Relaxed structures from a DFT study of the Si adatom on Si-terminated C49 HfSi2(021)

They can include metastable forms and reference structures, such as a clean host or a free molecule. Learned potentials proposed many of the starting structures, and made any amorphous part.

A slab (Hf30Si61), relaxed in r2SCAN with the first 35 atoms held:
91
Lattice="9.1402 -8.1532 0 9.1402 8.1532 0 0 0 24" pbc="T T F"
Si 7.312 -5.188 6.5
Si 10.968 -5.188 6.5
Si 5.484 2.965 6.5
Si 9.14 2.965 6.5
Si 12.796 2.965 6.5
Si 1.828 -0.414 6.848
Si 5.484 -0.414 6.848
Si 9.14 -0.414 6.848
Si 12.796 -0.414 6.848
Si 16.452 -0.414 6.848
Hf 5.484 -3.113 7.535
Hf 9.14 -3.113 7.535
Hf 12.796 -3.113 7.535
Hf 7.312 5.04 7.535
Hf 10.968 5.04 7.535
Hf 9.14 -6.688 7.786
Hf 3.656 1.466 7.786
Hf 7.312 1.466 7.786
Hf 10.968 1.466 7.786
Hf 14.624 1.466 7.786
Si 3.656 -1.234 8.474
Si 7.312 -1.234 8.474
Si 10.968 -1.233 8.474
Si 14.624 -1.233 8.474
Si 9.14 6.92 8.474
Si 7.312 -4.613 8.822
Si 10.968 -4.613 8.822
Si 5.484 3.54 8.822
Si 9.14 3.54 8.822
Si 12.796 3.54 8.822
Si 1.828 1.339 9.758
Si 5.484 1.339 9.758
Si 9.14 1.339 9.758
Si 12.796 1.339 9.758
Si 16.452 1.339 9.758
Si 5.462 -2.033 10.111
Si 9.129 -2.041 10.116
Si 12.807 -2.041 10.116
Si 7.334 6.12 10.111
Si 10.968 6.115 10.121
Hf 9.133 -4.76 10.764
Hf 12.803 -4.76 10.764
Hf 5.48 -4.731 10.791
Hf 7.316 3.423 10.791
Hf 10.968 3.416 10.792
Hf 7.318 -0.151 11.103
Hf 10.968 -0.156 11.082
Hf 14.618 -0.152 11.103
Hf 3.659 -0.147 11.104
Hf 9.138 8.006 11.104
Si 10.968 -2.855 11.746
Si 3.645 -2.838 11.736
Si 7.296 -2.845 11.731
Si 14.641 -2.845 11.731
Si 9.151 5.315 11.736
Si 7.294 -6.219 12.11
Si 10.968 -6.194 12.142
Si 5.502 1.935 12.11
Si 9.147 1.923 12.105
Si 12.79 1.924 12.105
Si 1.828 -0.199 13.084
Si 5.504 -0.223 13.079
Si 9.177 -0.25 13.096
Si 12.759 -0.249 13.096
Si 16.432 -0.223 13.079
Si 9.102 -3.682 13.211
Si 12.835 -3.681 13.21
Si 5.429 -3.665 13.418
Si 7.368 4.488 13.418
Si 10.968 4.448 13.478
Hf 9.082 -6.431 14.104
Hf 3.715 1.723 14.104
Hf 7.342 1.717 14.1
Hf 10.968 1.724 14.085
Hf 14.594 1.717 14.101
Hf 10.968 -1.884 14.348
Hf 7.359 -1.79 14.307
Hf 14.578 -1.79 14.307
Hf 3.643 -1.742 14.307
Hf 9.153 6.411 14.307
Si 7.171 -4.489 14.946
Si 5.627 3.663 14.946
Si 9.126 3.786 14.995
Si 12.811 3.786 14.996
Si 5.522 -0.011 15.392
Si 9.182 0.021 15.415
Si 12.755 0.021 15.415
Si 16.415 -0.011 15.392
Si 1.828 0.116 15.394
Si 9.41 -3.942 15.513
Si 12.53 -3.939 15.512

A slab (Hf30Si61), relaxed in r2SCAN with the first 35 atoms held:
91
Lattice="9.1402 -8.1532 0 9.1402 8.1532 0 0 0 24" pbc="T T F"
Si 7.312 -5.188 6.5
Si 10.968 -5.188 6.5
Si 5.484 2.965 6.5
Si 9.14 2.965 6.5
Si 12.796 2.965 6.5
Si 1.828 -0.414 6.848
Si 5.484 -0.414 6.848
Si 9.14 -0.414 6.848
Si 12.796 -0.414 6.848
Si 16.452 -0.414 6.848
Hf 5.484 -3.113 7.535
Hf 9.14 -3.113 7.535
Hf 12.796 -3.113 7.535
Hf 7.312 5.04 7.535
Hf 10.968 5.04 7.535
Hf 9.14 -6.688 7.786
Hf 3.656 1.466 7.786
Hf 7.312 1.466 7.786
Hf 10.968 1.466 7.786
Hf 14.624 1.466 7.786
Si 3.656 -1.234 8.474
Si 7.312 -1.234 8.474
Si 10.968 -1.233 8.474
Si 14.624 -1.233 8.474
Si 9.14 6.92 8.474
Si 7.312 -4.613 8.822
Si 10.968 -4.613 8.822
Si 5.484 3.54 8.822
Si 9.14 3.54 8.822
Si 12.796 3.54 8.822
Si 1.828 1.339 9.758
Si 5.484 1.339 9.758
Si 9.14 1.339 9.758
Si 12.796 1.339 9.758
Si 16.452 1.339 9.758
Si 5.473 -2.039 10.123
Si 9.124 -2.035 10.112
Si 12.796 -2.046 10.125
Si 7.329 6.118 10.112
Si 10.979 6.114 10.123
Hf 12.796 -4.762 10.786
Hf 5.483 -4.737 10.784
Hf 9.138 -4.736 10.784
Hf 7.314 3.418 10.785
Hf 10.97 3.416 10.784
Hf 3.656 -0.15 11.105
Hf 7.313 -0.15 11.106
Hf 10.974 -0.149 11.087
Hf 14.618 -0.149 11.087
Hf 9.139 8.003 11.106
Si 3.656 -2.85 11.738
Si 7.303 -2.846 11.726
Si 10.95 -2.84 11.732
Si 14.642 -2.84 11.732
Si 9.15 5.307 11.726
Si 7.302 -6.223 12.101
Si 10.956 -6.216 12.116
Si 5.496 1.937 12.116
Si 9.15 1.929 12.101
Si 12.796 1.945 12.108
Si 1.83 -0.2 13.087
Si 5.482 -0.2 13.088
Si 9.171 -0.239 13.078
Si 12.796 -0.219 13.092
Si 16.421 -0.239 13.078
Si 12.797 -3.66 13.22
Si 9.083 -3.67 13.382
Si 7.37 4.483 13.382
Si 5.474 -3.711 13.457
Si 10.978 4.442 13.457
Hf 9.088 -6.457 14.105
Hf 7.364 1.696 14.105
Hf 10.967 1.726 14.084
Hf 14.626 1.726 14.084
Hf 3.656 1.768 14.124
Hf 3.656 -1.755 14.303
Hf 7.313 -1.764 14.297
Hf 11.015 -1.816 14.308
Hf 14.578 -1.816 14.308
Hf 9.14 6.389 14.297
Si 10.685 -4.531 15.024
Si 7.33 -4.381 14.982
Si 5.765 3.622 15.022
Si 9.122 3.772 14.983
Si 12.797 3.777 14.989
Si 1.826 0.024 15.402
Si 5.487 0.024 15.403
Si 9.182 -0.034 15.399
Si 16.41 -0.034 15.399
Si 12.796 0.078 15.415
Si 12.795 -3.73 15.612

A slab (Hf30Si61), relaxed in r2SCAN with the first 35 atoms held:
91
Lattice="9.1402 -8.1532 0 9.1402 8.1532 0 0 0 24" pbc="T T F"
Si 7.312 -5.188 6.5
Si 10.968 -5.188 6.5
Si 5.484 2.965 6.5
Si 9.14 2.965 6.5
Si 12.796 2.965 6.5
Si 1.828 -0.414 6.848
Si 5.484 -0.414 6.848
Si 9.14 -0.414 6.848
Si 12.796 -0.414 6.848
Si 16.452 -0.414 6.848
Hf 5.484 -3.113 7.535
Hf 9.14 -3.113 7.535
Hf 12.796 -3.113 7.535
Hf 7.312 5.04 7.535
Hf 10.968 5.04 7.535
Hf 9.14 -6.688 7.786
Hf 3.656 1.466 7.786
Hf 7.312 1.466 7.786
Hf 10.968 1.466 7.786
Hf 14.624 1.466 7.786
Si 3.656 -1.234 8.474
Si 7.312 -1.234 8.474
Si 10.968 -1.233 8.474
Si 14.624 -1.233 8.474
Si 9.14 6.92 8.474
Si 7.312 -4.613 8.822
Si 10.968 -4.613 8.822
Si 5.484 3.54 8.822
Si 9.14 3.54 8.822
Si 12.796 3.54 8.822
Si 1.828 1.339 9.758
Si 5.484 1.339 9.758
Si 9.14 1.339 9.758
Si 12.796 1.339 9.758
Si 16.452 1.339 9.758
Si 5.484 -2.051 10.127
Si 9.143 -2.044 10.131
Si 12.793 -2.044 10.131
Si 7.312 6.102 10.127
Si 10.968 6.094 10.13
Hf 5.487 -4.746 10.785
Hf 9.142 -4.739 10.784
Hf 12.794 -4.739 10.784
Hf 7.31 3.407 10.785
Hf 10.968 3.398 10.79
Hf 3.654 -0.156 11.089
Hf 7.315 -0.153 11.101
Hf 14.621 -0.153 11.101
Hf 10.968 -0.145 11.098
Hf 9.142 7.997 11.089
Si 3.654 -2.859 11.728
Si 7.314 -2.852 11.726
Si 14.622 -2.852 11.726
Si 10.968 -2.843 11.739
Si 9.143 5.294 11.728
Si 7.32 -6.206 12.108
Si 10.968 -6.199 12.109
Si 5.476 1.947 12.107
Si 9.137 1.94 12.118
Si 12.799 1.939 12.118
Si 1.828 -0.203 13.068
Si 5.469 -0.214 13.059
Si 9.148 -0.228 13.083
Si 12.789 -0.228 13.083
Si 16.468 -0.214 13.059
Si 5.476 -3.726 13.457
Si 9.129 -3.716 13.461
Si 12.807 -3.716 13.461
Si 7.32 4.427 13.458
Si 10.968 4.431 13.45
Hf 9.145 -6.438 14.092
Hf 3.652 1.715 14.092
Hf 7.291 1.724 14.086
Hf 10.968 1.725 14.131
Hf 14.646 1.724 14.086
Hf 3.649 -1.783 14.288
Hf 7.286 -1.77 14.285
Hf 10.968 -1.806 14.32
Hf 14.651 -1.77 14.285
Hf 9.147 6.37 14.288
Si 7.3 -4.376 14.981
Si 10.968 -4.411 14.968
Si 5.496 3.778 14.981
Si 9.141 3.751 14.98
Si 12.795 3.751 14.98
Si 1.828 -0.009 15.382
Si 5.454 0 15.372
Si 9.049 -0.002 15.427
Si 12.887 -0.002 15.427
Si 16.483 0 15.372
Si 10.968 0.024 16.666

A slab (Hf30Si61), relaxed in r2SCAN with the first 35 atoms held:
91
Lattice="9.1402 -8.1532 0 9.1402 8.1532 0 0 0 24" pbc="T T F"
Si 7.312 -5.188 6.5
Si 10.968 -5.188 6.5
Si 5.484 2.965 6.5
Si 9.14 2.965 6.5
Si 12.796 2.965 6.5
Si 1.828 -0.414 6.848
Si 5.484 -0.414 6.848
Si 9.14 -0.414 6.848
Si 12.796 -0.414 6.848
Si 16.452 -0.414 6.848
Hf 5.484 -3.113 7.535
Hf 9.14 -3.113 7.535
Hf 12.796 -3.113 7.535
Hf 7.312 5.04 7.535
Hf 10.968 5.04 7.535
Hf 9.14 -6.688 7.786
Hf 3.656 1.466 7.786
Hf 7.312 1.466 7.786
Hf 10.968 1.466 7.786
Hf 14.624 1.466 7.786
Si 3.656 -1.234 8.474
Si 7.312 -1.234 8.474
Si 10.968 -1.233 8.474
Si 14.624 -1.233 8.474
Si 9.14 6.92 8.474
Si 7.312 -4.613 8.822
Si 10.968 -4.613 8.822
Si 5.484 3.54 8.822
Si 9.14 3.54 8.822
Si 12.796 3.54 8.822
Si 1.828 1.339 9.758
Si 5.484 1.339 9.758
Si 9.14 1.339 9.758
Si 12.796 1.339 9.758
Si 16.452 1.339 9.758
Si 9.14 -2.053 10.131
Si 12.797 -2.053 10.131
Si 5.481 -2.045 10.122
Si 7.315 6.108 10.122
Si 10.968 6.11 10.131
Hf 5.484 -4.74 10.784
Hf 9.136 -4.746 10.783
Hf 12.8 -4.746 10.783
Hf 7.312 3.413 10.784
Hf 10.968 3.416 10.784
Hf 3.654 -0.151 11.094
Hf 7.313 -0.156 11.095
Hf 10.968 -0.159 11.099
Hf 14.624 -0.156 11.095
Hf 9.142 8.003 11.094
Si 7.311 -2.853 11.725
Si 10.968 -2.864 11.748
Si 14.625 -2.853 11.725
Si 3.653 -2.845 11.726
Si 9.143 5.308 11.726
Si 7.313 -6.207 12.108
Si 10.968 -6.197 12.13
Si 5.483 1.946 12.109
Si 9.141 1.956 12.111
Si 12.795 1.956 12.111
Si 1.828 -0.188 13.101
Si 5.487 -0.211 13.068
Si 9.141 -0.199 13.067
Si 12.796 -0.199 13.067
Si 16.45 -0.21 13.069
Si 5.479 -3.714 13.448
Si 9.096 -3.707 13.429
Si 12.839 -3.706 13.431
Si 7.317 4.439 13.448
Si 10.968 4.45 13.45
Hf 9.111 -6.427 14.121
Hf 3.686 1.726 14.122
Hf 7.307 1.721 14.092
Hf 10.968 1.729 14.098
Hf 14.629 1.721 14.092
Hf 3.664 -1.768 14.291
Hf 7.308 -1.766 14.294
Hf 10.968 -1.753 14.284
Hf 14.629 -1.766 14.295
Hf 9.132 6.385 14.291
Si 10.967 -4.364 14.933
Si 7.28 -4.382 14.971
Si 5.517 3.771 14.971
Si 9.148 3.768 14.968
Si 12.788 3.769 14.968
Si 5.481 -0.011 15.388
Si 9.142 0 15.38
Si 12.795 0 15.38
Si 16.455 -0.01 15.389
Si 1.826 -0.019 15.46
Si 10.972 -6.063 16.421
